Relaxed structures from a DFT study of CH2CO adsorbed on Ir(211)

They can include metastable forms and reference structures, such as a clean host or a free molecule. Learned potentials proposed many of the starting structures, and made any amorphous part.

A slab (C2H2Ir72O), relaxed in rev-vdW-DF2 with the first 36 atoms held:
77
Lattice="10.5678 0 0 -2.1136 10.3543 0 0 0 25" pbc="T T F"
Ir 9.511 0.863 6
Ir 7.397 2.589 6
Ir 5.284 4.314 6
Ir 3.17 6.04 6
Ir 1.057 7.766 6
Ir -1.057 9.492 6
Ir 3.523 0 6.788
Ir 1.409 1.726 6.788
Ir -0.705 3.451 6.788
Ir 7.75 5.177 6.788
Ir 5.636 6.903 6.788
Ir 3.523 8.629 6.788
Ir 5.988 0.863 7.575
Ir 3.875 2.589 7.575
Ir 1.761 4.314 7.575
Ir -0.352 6.04 7.575
Ir 8.102 7.766 7.575
Ir 5.988 9.492 7.575
Ir 0 0 8.363
Ir 8.454 1.726 8.363
Ir 6.341 3.451 8.363
Ir 4.227 5.177 8.363
Ir 2.114 6.903 8.363
Ir 0 8.629 8.363
Ir 2.466 0.863 9.151
Ir 0.352 2.589 9.151
Ir 8.806 4.314 9.151
Ir 6.693 6.04 9.151
Ir 4.579 7.766 9.151
Ir 2.466 9.492 9.151
Ir 7.045 0 9.938
Ir 4.932 1.726 9.938
Ir 2.818 3.451 9.938
Ir 0.705 5.177 9.938
Ir -1.409 6.903 9.938
Ir 7.045 8.629 9.938
Ir 9.497 0.843 10.718
Ir 7.386 2.571 10.717
Ir 5.268 4.294 10.719
Ir 3.152 6.021 10.717
Ir 1.042 7.746 10.718
Ir -1.071 9.474 10.721
Ir 1.388 1.702 11.455
Ir 9.845 3.424 11.457
Ir 7.731 5.151 11.455
Ir 5.611 6.875 11.457
Ir 3.501 8.604 11.456
Ir 1.393 10.328 11.459
Ir 6.001 0.87 12.251
Ir 3.882 2.599 12.261
Ir 1.774 4.324 12.265
Ir -0.347 6.043 12.256
Ir 8.109 7.771 12.254
Ir 5.991 9.496 12.261
Ir 10.566 0.001 13.148
Ir 8.454 1.723 13.142
Ir 6.343 3.453 13.132
Ir 4.222 5.175 13.134
Ir 2.112 6.9 13.146
Ir 0.002 8.631 13.149
Ir 2.442 0.84 13.774
Ir 0.344 2.581 13.782
Ir 8.789 4.298 13.775
Ir 6.687 6.026 13.775
Ir 4.568 7.752 13.779
Ir 2.459 9.463 13.78
Ir 4.857 1.653 14.537
Ir 0.629 5.117 14.501
Ir 9.1 6.826 14.501
Ir 6.989 8.549 14.5
Ir 4.886 10.276 14.502
Ir 2.763 3.366 14.552
C 4.968 2.583 16.331
C 3.789 3.52 16.375
H 4.135 4.553 16.546
O 5.815 2.369 17.159
H 3.102 3.203 17.178

A slab (C2H2Ir72O), relaxed in rev-vdW-DF2 with the first 36 atoms held:
77
Lattice="10.5678 0 0 -2.1136 10.3543 0 0 0 25" pbc="T T F"
Ir 9.511 0.863 6
Ir 7.397 2.589 6
Ir 5.284 4.314 6
Ir 3.17 6.04 6
Ir 1.057 7.766 6
Ir -1.057 9.492 6
Ir 3.523 0 6.788
Ir 1.409 1.726 6.788
Ir -0.705 3.451 6.788
Ir 7.75 5.177 6.788
Ir 5.636 6.903 6.788
Ir 3.523 8.629 6.788
Ir 5.988 0.863 7.575
Ir 3.875 2.589 7.575
Ir 1.761 4.314 7.575
Ir -0.352 6.04 7.575
Ir 8.102 7.766 7.575
Ir 5.988 9.492 7.575
Ir 0 0 8.363
Ir 8.454 1.726 8.363
Ir 6.341 3.451 8.363
Ir 4.227 5.177 8.363
Ir 2.114 6.903 8.363
Ir 0 8.629 8.363
Ir 2.466 0.863 9.151
Ir 0.352 2.589 9.151
Ir 8.806 4.314 9.151
Ir 6.693 6.04 9.151
Ir 4.579 7.766 9.151
Ir 2.466 9.492 9.151
Ir 7.045 0 9.938
Ir 4.932 1.726 9.938
Ir 2.818 3.451 9.938
Ir 0.705 5.177 9.938
Ir -1.409 6.903 9.938
Ir 7.045 8.629 9.938
Ir 9.5 0.841 10.72
Ir 7.385 2.58 10.704
Ir 5.266 4.297 10.716
Ir 3.158 6.024 10.717
Ir 1.046 7.748 10.709
Ir -1.075 9.472 10.717
Ir 1.39 10.327 11.444
Ir 1.377 1.686 11.465
Ir 9.85 3.416 11.473
Ir 7.729 5.159 11.455
Ir 5.612 6.874 11.459
Ir 3.506 8.603 11.457
Ir 6.001 0.87 12.246
Ir -0.35 6.052 12.247
Ir 3.87 2.595 12.252
Ir 1.751 4.296 12.269
Ir 8.104 7.785 12.262
Ir 6.003 9.496 12.268
Ir 8.426 1.739 13.093
Ir 6.339 3.451 13.135
Ir 4.222 5.181 13.133
Ir 2.104 6.901 13.133
Ir 0.011 8.633 13.133
Ir 0.005 0.017 13.337
Ir 2.518 0.853 13.775
Ir 0.346 2.615 13.84
Ir 8.782 4.311 13.775
Ir 6.677 6.02 13.785
Ir 4.556 7.744 13.784
Ir 2.453 9.471 13.774
Ir 4.896 1.659 14.496
Ir 2.799 3.399 14.508
Ir 0.644 5.151 14.503
Ir 9.108 6.813 14.49
Ir 4.843 10.287 14.493
Ir 6.956 8.517 14.551
C 10.406 0.381 15.294
O -0.113 1.571 15.704
C 7.928 9.572 16.113
H -1.746 8.994 16.399
H 7.306 9.817 16.986

A slab (C2H2Ir72O), relaxed in rev-vdW-DF2 with the first 36 atoms held:
77
Lattice="10.5678 0 0 -2.1136 10.3543 0 0 0 25" pbc="T T F"
Ir 9.511 0.863 6
Ir 7.397 2.589 6
Ir 5.284 4.314 6
Ir 3.17 6.04 6
Ir 1.057 7.766 6
Ir -1.057 9.492 6
Ir 3.523 0 6.788
Ir 1.409 1.726 6.788
Ir -0.705 3.451 6.788
Ir 7.75 5.177 6.788
Ir 5.636 6.903 6.788
Ir 3.523 8.629 6.788
Ir 5.988 0.863 7.575
Ir 3.875 2.589 7.575
Ir 1.761 4.314 7.575
Ir -0.352 6.04 7.575
Ir 8.102 7.766 7.575
Ir 5.988 9.492 7.575
Ir 0 0 8.363
Ir 8.454 1.726 8.363
Ir 6.341 3.451 8.363
Ir 4.227 5.177 8.363
Ir 2.114 6.903 8.363
Ir 0 8.629 8.363
Ir 2.466 0.863 9.151
Ir 0.352 2.589 9.151
Ir 8.806 4.314 9.151
Ir 6.693 6.04 9.151
Ir 4.579 7.766 9.151
Ir 2.466 9.492 9.151
Ir 7.045 0 9.938
Ir 4.932 1.726 9.938
Ir 2.818 3.451 9.938
Ir 0.705 5.177 9.938
Ir -1.409 6.903 9.938
Ir 7.045 8.629 9.938
Ir 9.492 0.841 10.713
Ir 7.382 2.568 10.718
Ir 5.271 4.295 10.719
Ir 3.156 6.021 10.717
Ir 1.045 7.746 10.721
Ir -1.073 9.472 10.721
Ir 1.386 1.7 11.457
Ir 9.843 3.43 11.454
Ir 7.733 5.155 11.461
Ir 5.622 6.878 11.46
Ir 3.507 8.605 11.451
Ir 1.389 10.329 11.455
Ir 5.999 0.866 12.257
Ir 3.884 2.595 12.254
Ir 1.757 4.332 12.265
Ir -0.364 6.053 12.259
Ir 8.117 7.766 12.284
Ir 6.019 9.482 12.29
Ir 0.007 0.004 13.131
Ir 8.46 1.723 13.141
Ir 4.23 5.178 13.148
Ir 2.122 6.912 13.149
Ir -0.001 8.631 13.137
Ir 6.344 3.455 13.158
Ir 2.468 0.855 13.776
Ir 0.344 2.573 13.775
Ir 8.795 4.273 13.771
Ir 6.678 6.016 13.778
Ir 4.558 7.753 13.769
Ir 2.449 9.483 13.774
Ir 4.882 1.655 14.504
Ir 2.758 3.376 14.495
Ir 0.664 5.088 14.493
Ir 6.951 8.62 14.542
Ir 4.853 10.289 14.499
Ir -1.393 6.841 14.63
C 8.57 7.633 16.297
O 7.6 8.348 16.61
C -0.809 6.984 16.724
H 0.089 7.588 16.89
H -0.895 6.081 17.336

A slab (C2H2Ir72O), relaxed in rev-vdW-DF2 with the first 36 atoms held:
77
Lattice="10.5678 0 0 -2.1136 10.3543 0 0 0 25" pbc="T T F"
Ir 9.511 0.863 6
Ir 7.397 2.589 6
Ir 5.284 4.314 6
Ir 3.17 6.04 6
Ir 1.057 7.766 6
Ir -1.057 9.492 6
Ir 3.523 0 6.788
Ir 1.409 1.726 6.788
Ir -0.705 3.451 6.788
Ir 7.75 5.177 6.788
Ir 5.636 6.903 6.788
Ir 3.523 8.629 6.788
Ir 5.988 0.863 7.575
Ir 3.875 2.589 7.575
Ir 1.761 4.314 7.575
Ir -0.352 6.04 7.575
Ir 8.102 7.766 7.575
Ir 5.988 9.492 7.575
Ir 0 0 8.363
Ir 8.454 1.726 8.363
Ir 6.341 3.451 8.363
Ir 4.227 5.177 8.363
Ir 2.114 6.903 8.363
Ir 0 8.629 8.363
Ir 2.466 0.863 9.151
Ir 0.352 2.589 9.151
Ir 8.806 4.314 9.151
Ir 6.693 6.04 9.151
Ir 4.579 7.766 9.151
Ir 2.466 9.492 9.151
Ir 7.045 0 9.938
Ir 4.932 1.726 9.938
Ir 2.818 3.451 9.938
Ir 0.705 5.177 9.938
Ir -1.409 6.903 9.938
Ir 7.045 8.629 9.938
Ir 9.499 0.848 10.725
Ir 7.38 2.573 10.712
Ir 5.27 4.299 10.714
Ir 3.165 6.034 10.7
Ir 1.045 7.749 10.714
Ir -1.069 9.471 10.712
Ir 7.728 5.15 11.449
Ir 1.387 10.328 11.449
Ir 1.373 1.697 11.473
Ir 9.843 3.411 11.473
Ir 5.615 6.881 11.458
Ir 3.505 8.604 11.458
Ir 3.874 2.6 12.245
Ir -0.341 6.042 12.245
Ir 5.981 9.483 12.245
Ir 6.006 0.859 12.254
Ir 1.771 4.327 12.252
Ir 8.095 7.782 12.254
Ir 6.356 3.432 13.124
Ir 4.231 5.175 13.145
Ir 2.11 6.907 13.145
Ir -0.023 8.64 13.124
Ir 10.559 0.005 13.284
Ir 8.46 1.718 13.283
Ir 2.492 0.843 13.775
Ir 8.781 4.337 13.775
Ir 6.674 6.02 13.773
Ir 4.541 7.719 13.773
Ir 2.45 9.469 13.773
Ir 0.394 2.641 13.857
Ir 4.868 1.652 14.491
Ir 2.826 3.391 14.502
Ir 0.644 5.173 14.502
Ir 9.099 6.826 14.491
Ir 7.031 8.472 14.548
Ir 4.781 10.31 14.548
C 9.48 0.824 14.893
O 6.609 10.252 15.616
C -0.293 1.799 15.67
H 0.507 1.341 16.269
H 9.665 2.489 16.271

A slab (C2H2Ir72O), relaxed in rev-vdW-DF2 with the first 36 atoms held:
77
Lattice="10.5678 0 0 -2.1136 10.3543 0 0 0 25" pbc="T T F"
Ir 9.511 0.863 6
Ir 7.397 2.589 6
Ir 5.284 4.314 6
Ir 3.17 6.04 6
Ir 1.057 7.766 6
Ir -1.057 9.492 6
Ir 3.523 0 6.788
Ir 1.409 1.726 6.788
Ir -0.705 3.451 6.788
Ir 7.75 5.177 6.788
Ir 5.636 6.903 6.788
Ir 3.523 8.629 6.788
Ir 5.988 0.863 7.575
Ir 3.875 2.589 7.575
Ir 1.761 4.314 7.575
Ir -0.352 6.04 7.575
Ir 8.102 7.766 7.575
Ir 5.988 9.492 7.575
Ir 0 0 8.363
Ir 8.454 1.726 8.363
Ir 6.341 3.451 8.363
Ir 4.227 5.177 8.363
Ir 2.114 6.903 8.363
Ir 0 8.629 8.363
Ir 2.466 0.863 9.151
Ir 0.352 2.589 9.151
Ir 8.806 4.314 9.151
Ir 6.693 6.04 9.151
Ir 4.579 7.766 9.151
Ir 2.466 9.492 9.151
Ir 7.045 0 9.938
Ir 4.932 1.726 9.938
Ir 2.818 3.451 9.938
Ir 0.705 5.177 9.938
Ir -1.409 6.903 9.938
Ir 7.045 8.629 9.938
Ir 9.497 0.844 10.717
Ir 7.383 2.57 10.719
Ir 5.271 4.297 10.718
Ir 3.159 6.025 10.715
Ir 1.043 7.749 10.721
Ir -1.073 9.474 10.715
Ir 1.387 1.707 11.45
Ir 9.832 3.437 11.482
Ir 7.743 5.141 11.491
Ir 5.623 6.879 11.45
Ir 3.503 8.602 11.46
Ir 1.384 10.328 11.461
Ir 1.765 4.322 12.241
Ir 5.991 0.869 12.255
Ir 3.875 2.601 12.258
Ir -0.342 6.05 12.267
Ir 8.118 7.767 12.272
Ir 6.003 9.492 12.261
Ir 0.012 0.004 13.141
Ir 8.455 1.713 13.131
Ir 6.329 3.45 13.138
Ir 4.228 5.186 13.143
Ir 2.11 6.899 13.138
Ir 0.005 8.633 13.133
Ir 2.462 0.861 13.782
Ir 0.363 2.561 13.767
Ir 8.78 4.268 13.826
Ir 6.666 6.048 13.77
Ir 4.566 7.756 13.779
Ir 2.461 9.486 13.782
Ir 4.875 1.659 14.501
Ir 2.757 3.397 14.502
Ir 6.972 8.576 14.505
Ir 4.876 10.285 14.5
Ir 0.676 5.108 14.575
Ir 9.101 6.924 14.568
O 8.867 4.31 15.935
C -0.814 5.28 15.969
C -1.043 6.504 16.681
H -0.181 7.108 16.974
H 8.658 6.543 17.349
